Relaxed crystal structures

BiZnF7 (Pmma), relaxed in r2SCAN+rVV10:
{"group": "Pmma", "cell": {"a": 7.289, "b": 5.8, "c": 6.511}, "sites": [["Zn", "2a", 0, 0, 0], ["Bi", "2f", 0.25, 0.5, 0.2375], ["F", "2e", 0.25, 0, 0.9231], ["F", "2f", 0.25, 0.5, 0.9357], ["F", "2f", 0.25, 0.5, 0.5379], ["F", "8l", 0.0557, 0.2481, 0.2293]]}

Bi2ZnF12 (R-3), relaxed in r2SCAN+rVV10:
{"group": "R-3", "cell": {"a": 4.999, "c": 27.728}, "sites": [["Zn", "3a", 0, 0, 0], ["Bi", "6c", 0, 0, 0.2433], ["F", "18f", 0.6847, 0.6567, 0.0416], ["F", "18f", 0.6637, 0.9885, 0.1245]]}

Zn3Ni2F14 (R-3), relaxed in r2SCAN+rVV10:
{"group": "R-3", "cell": {"a": 4.689, "c": 34.527}, "sites": [["Zn", "3a", 0, 0, 0], ["Ni", "6c", 0, 0, 0.3973], ["Zn", "6c", 0, 0, 0.2061], ["F", "6c", 0, 0, 0.1539], ["F", "18f", 0.3298, 0.3568, 0.034], ["F", "18f", 0.338, 0.9739, 0.0946]]}

Zn2Ni(BF4)2F6 (R-3), relaxed in r2SCAN+rVV10:
{"group": "R-3", "cell": {"a": 4.757, "c": 64.857}, "sites": [["Zn", "3a", 0, 0, 0], ["Zn", "3b", 0, 0, 0.5], ["Zn", "6c", 0, 0, 0.4007], ["Ni", "6c", 0, 0, 0.2997], ["B", "6c", 0, 0, 0.0939], ["B", "6c", 0, 0, 0.1931], ["F", "6c", 0, 0, 0.1144], ["F", "6c", 0, 0, 0.2136], ["F", "18f", 0.9679, 0.6416, 0.0178], ["F", "18f", 0.3665, 0.0262, 0.0496], ["F", "18f", 0.2618, 0.2932, 0.0856], ["F", "18f", 0.4035, 0.0419, 0.1486]]}
